Relaxed surfaces of RuO2 (P42/mnm)

Miller indices refer to the conventional cell with roughly a = 4.5 Å, c = 3.1 Å. A slab's termination, or an adsorbate's site, needn't be the most stable one. Unless it was free, the lattice is the bulk crystal's, which may come from another functional.

A (212) slab (36 O and 18 Ru atoms, net moment 2.6 μB), relaxed in r2SCAN with the first 22 atoms held:
54
Lattice="5.4679 0 0 1.7695 9.3507 0 0 0 25.3862" pbc="T T F"
O 3.86 9.283 10.66
O 4.825 0.404 10.794
Ru 3.698 3.626 10.901
O 2.572 6.847 11.007
O 5.306 7.318 11.141
Ru 6.432 5.788 11.516
O 2.091 4.258 11.891
O 4.825 4.729 12.025
Ru 3.698 7.951 12.131
O 0.803 1.822 12.238
O 3.537 2.293 12.372
Ru 4.663 0.763 12.746
O 2.091 8.583 13.121
O 4.825 9.055 13.255
Ru 1.929 2.926 13.361
O 6.271 6.147 13.468
O 3.537 6.618 13.602
Ru 4.663 5.088 13.977
O 5.789 3.558 14.351
O 3.055 4.03 14.485
Ru 1.929 7.251 14.592
O 4.501 1.122 14.698
O 1.565 1.091 6.846
O 4.314 3.265 7.397
O 1.605 3.739 7.533
Ru 2.78 2.321 7.838
Ru 0.382 0.433 7.969
O 3.956 0.705 8.191
Ru 5.537 4.235 8.47
O 4.32 7.548 8.605
O 1.688 8.041 8.673
Ru 2.842 6.522 9.131
O 3.892 4.961 9.447
O 1.14 5.44 9.559
Ru 5.45 8.636 9.637
O 2.545 2.499 9.773
O 5.299 2.987 9.918
Ru 0.959 1.424 10.219
O 1.744 1.638 14.849
Ru 2.923 0.14 15.238
O 5.828 7.906 15.561
O 3.091 8.352 15.659
O 4.521 5.518 15.903
Ru 5.647 2.28 15.957
O 1.788 5.907 16.044
Ru 2.862 4.324 16.374
O 4.114 3.04 16.718
O 1.37 3.391 16.913
O 2.759 0.392 17.033
Ru 5.604 6.704 17.033
O 0.214 0.904 17.21
Ru 2.876 8.668 17.548
O 4.101 7.318 17.934
O 6.849 7.64 18.034

A (211) slab (28 O and 14 Ru atoms, net moment 1.4 μB), relaxed in r2SCAN:
42
Lattice="5.4679 0 0 1.9289 6.8118 0 0 0 25.5816" pbc="T T F"
O 1.883 2.088 7.149
O 4.841 1.505 7.68
Ru 0.966 0.482 7.755
Ru 1.912 3.747 7.859
O 4.42 6.245 7.982
O 1.753 5.73 8.139
O 5.694 3.862 8.805
O 3.085 3.527 9.3
Ru 5.593 5.78 9.342
Ru 4.658 2.318 9.405
O 0.807 1.202 9.572
O 3.541 0.855 9.963
O 4.033 5.77 10.595
O 6.741 5.455 10.927
Ru 1.945 0.86 11.116
Ru 2.889 4.282 11.111
O 4.502 3.116 11.258
O 1.762 2.793 11.612
O 0.316 0.879 12.277
O 3.047 0.554 12.658
Ru 5.627 2.796 12.791
Ru 6.592 6.202 12.791
O 2.74 5.038 12.923
O 5.471 4.712 13.305
O 4.025 2.798 13.97
O 1.285 2.475 14.324
Ru 2.898 1.31 14.471
Ru 3.842 4.731 14.466
O 4.514 0.136 14.655
O 3.682 6.633 14.987
O 2.246 4.736 15.619
O 4.979 4.39 16.009
Ru 1.129 3.274 16.177
Ru 2.123 6.623 16.24
O 2.702 2.064 16.282
O 5.56 1.73 16.776
O 5.963 6.673 17.443
O 3.296 6.158 17.599
Ru 3.875 1.844 17.722
Ru 4.821 5.109 17.827
O 6.414 4.087 17.902
O 3.904 3.503 18.433

A (301) slab (32 O and 16 Ru atoms), relaxed in r2SCAN:
48
Lattice="4.497 0 0 0 10.3587 0 0 0 24.1063" pbc="T T F"
O 1.582 4.929 7.114
O 0.668 10.109 7.115
O 3.193 1.694 7.482
Ru 2.218 3.239 7.481
O 3.552 6.873 7.481
Ru 0.031 8.419 7.481
Ru 4.447 0.855 8.619
O 0.888 2.603 8.63
Ru 2.298 6.034 8.619
O 1.36 7.783 8.63
O 3.223 4.293 8.782
O 3.523 9.473 8.782
O 1.33 0.258 9.894
O 0.919 5.437 9.894
O 3.614 1.874 10.14
Ru 0.036 3.644 10.068
O 3.131 7.053 10.14
Ru 2.212 8.823 10.068
O 1.379 3.068 11.288
O 0.869 8.247 11.288
Ru 2.231 1.268 11.357
Ru 0.018 6.447 11.357
O 3.633 4.672 11.493
O 3.112 9.851 11.493
O 0.864 0.68 12.613
O 1.385 5.86 12.613
Ru 2.266 4.084 12.749
Ru 4.479 9.263 12.75
O 3.118 2.284 12.819
O 3.628 7.463 12.819
Ru 4.461 1.708 14.038
O 0.883 3.478 13.966
Ru 2.285 6.888 14.038
O 1.366 8.657 13.966
O 3.167 5.094 14.212
O 3.578 10.273 14.213
O 1.274 1.058 15.324
O 0.974 6.238 15.324
O 3.608 2.748 15.476
Ru 0.05 4.497 15.487
O 3.137 7.927 15.476
Ru 2.199 9.676 15.488
Ru 2.279 2.113 16.625
O 1.304 3.658 16.624
Ru 4.466 7.292 16.625
O 0.945 8.837 16.625
O 2.915 0.423 16.993
O 3.829 5.602 16.992

A (311) slab (32 O and 16 Ru atoms, net moment 3.4 μB), relaxed in r2SCAN with the first 18 atoms held:
48
Lattice="5.4679 0 0 0.1594 8.895 0 0 0 24.6256" pbc="T T F"
Ru 2.893 5.485 10.584
O 4.501 4.368 10.949
O 2.091 0.161 11.09
Ru 1.929 2.141 11.231
O 1.767 4.121 11.372
O 4.984 8.809 11.513
Ru 1.124 7.692 11.878
O 2.732 6.575 12.242
O 0.321 2.368 12.383
Ru 0.159 4.348 12.524
O 5.466 6.328 12.665
O 3.055 2.121 12.806
Ru 4.663 1.004 13.171
O 0.962 8.783 13.536
O 4.02 4.576 13.677
Ru 3.858 6.555 13.818
O 3.696 8.535 13.958
O 1.286 4.328 14.099
O 1.813 2.686 6.988
O 1.245 6.138 7.066
Ru 1.81 4.409 7.538
O 4.831 2.137 7.73
Ru 0.964 1.175 7.986
O 2.504 0.215 8.435
O 0.224 4.638 8.584
O 5.448 8.564 8.64
Ru 0.228 6.594 8.697
O 3.051 4.394 8.913
Ru 4.628 3.213 9.303
O 0.785 2.163 9.657
O 4.012 6.854 9.697
Ru 3.823 8.84 9.85
O 3.531 1.909 10.122
O 1.31 6.632 10.209
Ru 2.889 3.262 14.471
O 4.465 2.069 14.82
O 2.245 6.791 14.94
Ru 2.134 8.757 15.152
O 1.85 1.863 15.329
O 4.958 6.444 15.383
Ru 1.204 5.385 15.847
O 2.739 4.374 16.082
Ru 0.179 2.191 16.237
O 0.453 0.166 16.406
O 0.169 3.936 16.632
O 3.366 8.552 16.581
Ru 4.93 7.651 16.883
O 0.911 6.484 17.379

A (310) slab (32 O and 16 Ru atoms, net moment 1.4 μB), relaxed in r2SCAN with the first 20 atoms held:
48
Lattice="3.1105 0 0 0 14.2206 0 0 0 27.4647" pbc="T T F"
O 1.555 1.732 11.476
O 0 13.665 11.722
Ru 0 2.844 12.032
Ru 1.555 9.954 12.032
O 0 6.244 12.342
O 1.555 3.956 12.588
O 1.555 11.686 12.898
O 0 9.398 13.144
Ru 1.555 5.688 13.454
Ru 0 12.799 13.454
O 0 1.978 13.764
O 1.555 13.911 14.01
O 1.555 7.42 14.32
O 0 5.132 14.566
Ru 1.555 1.422 14.876
Ru 0 8.532 14.876
O 0 11.933 15.186
O 1.555 9.645 15.432
O 1.555 3.154 15.742
O 0 0.866 15.989
O 1.555 0.507 7.072
Ru 0 1.356 7.814
O 0 4.8 8.113
O 1.555 2.556 8.261
O 1.555 10.441 8.516
Ru 1.555 4.304 9.105
Ru 0 11.304 9.233
O 0 0.543 9.494
O 1.555 12.514 9.701
O 1.555 6.066 9.982
O 0 3.72 10.298
Ru 1.555 0.007 10.607
Ru 0 7.067 10.69
O 0 10.49 10.918
O 1.555 8.235 11.101
Ru 0 4.27 16.305
Ru 1.555 11.34 16.357
O 0 7.696 16.61
O 1.555 5.368 16.868
O 1.555 13.099 17.243
O 0 10.849 17.364
Ru 0 0.031 17.648
Ru 1.555 7.037 17.725
O 0 3.425 18.037
O 1.555 1.04 18.385
O 0 6.78 18.815
Ru 1.555 2.76 19.159
O 0 2.564 20.254

A (201) slab (24 O and 12 Ru atoms), relaxed in r2SCAN:
36
Lattice="4.497 0 0 0 7.6762 0 0 0 24.8395" pbc="T T F"
O 3.375 6.2 7.082
O 1.736 1.507 7.298
Ru 2.238 7.506 7.667
O 3.495 3.415 8.099
Ru 4.333 5.029 8.362
O 0.901 6.763 8.682
O 3.206 0.73 9.08
Ru 2.273 2.462 9.141
O 1.283 4.217 9.383
O 3.567 5.811 9.971
Ru 0.009 7.553 10.241
O 0.878 1.666 10.304
O 3.068 3.221 10.794
Ru 2.176 4.97 11.04
O 1.34 6.755 11.329
O 3.571 0.637 11.798
Ru 4.459 2.418 11.911
O 0.813 4.196 12.151
O 3.062 5.717 12.689
Ru 2.21 7.495 12.929
O 1.322 1.6 13.042
O 3.588 3.158 13.51
Ru 4.425 4.943 13.8
O 0.819 6.692 14.046
O 3.126 0.57 14.536
Ru 2.257 2.36 14.599
O 1.319 4.102 14.869
O 3.532 5.696 15.457
Ru 0.025 7.451 15.698
O 0.958 1.507 15.76
O 3.149 3.15 16.158
Ru 2.084 4.884 16.478
O 1.246 6.498 16.741
Ru 4.485 2.407 17.173
O 3.984 0.729 17.541
O 1.126 3.713 17.757
